Relaxed crystal structures

YCoSi2 (Cmcm), relaxed in revTPSS:
{"group": "Cmcm", "cell": {"a": 3.993, "b": 16.072, "c": 3.956}, "sites": [["Y", "4c", 0, 0.1081, 0.25], ["Co", "4c", 0, 0.3201, 0.25], ["Si", "4c", 0, 0.4571, 0.25], ["Si", "4c", 0, 0.75, 0.25]]}

YCoSi2 (R-3m), relaxed in r2SCAN:
{"group": "R-3m", "cell": {"a": 3.857, "c": 15.035}, "sites": [["Y", "3a", 0, 0, 0], ["Co", "3b", 0, 0, 0.5], ["Si", "6c", 0, 0, 0.2068]]}

YCoSi2 (P21/m), relaxed in r2SCAN:
{"group": "P2_1/m", "cell": {"a": 4.218, "b": 3.953, "c": 7.95, "beta": 103.18}, "sites": [["Y", "2e", 0.1009, 0.25, 0.2052], ["Co", "2e", 0.378, 0.25, 0.6163], ["Si", "2e", 0.4566, 0.25, 0.907], ["Si", "2e", 0.8225, 0.25, 0.5066]]}

YCoGe2 (Cmcm), relaxed in r2SCAN:
{"group": "Cmcm", "cell": {"a": 4.137, "b": 16.463, "c": 4.114}, "sites": [["Y", "4c", 0, 0.1101, 0.25], ["Co", "4c", 0, 0.3188, 0.25], ["Ge", "4c", 0, 0.4547, 0.25], ["Ge", "4c", 0, 0.7496, 0.25]]}

YCoSi2 (Immm), relaxed in r2SCAN:
{"group": "Immm", "cell": {"a": 4.043, "b": 8.365, "c": 15.202}, "sites": [["Y", "4h", 0, 0.2407, 0.5], ["Y", "4i", 0, 0, 0.2925], ["Co", "8l", 0, 0.2477, 0.1473], ["Si", "4i", 0, 0, 0.087], ["Si", "4j", 0.5, 0, 0.4226], ["Si", "8l", 0, 0.3416, 0.3054]]}

LaCoSi2 (R-3m), relaxed in r2SCAN:
{"group": "R-3m", "cell": {"a": 3.908, "c": 16.272}, "sites": [["La", "3a", 0, 0, 0], ["Co", "3b", 0, 0, 0.5], ["Si", "6c", 0, 0, 0.2025]]}

LaCoGe2 (Cmcm), relaxed in r2SCAN:
{"group": "Cmcm", "cell": {"a": 4.322, "b": 17.033, "c": 4.217}, "sites": [["La", "4c", 0, 0.11, 0.25], ["Co", "4c", 0, 0.3195, 0.25], ["Ge", "4c", 0, 0.4561, 0.25], ["Ge", "4c", 0, 0.7499, 0.25]]}
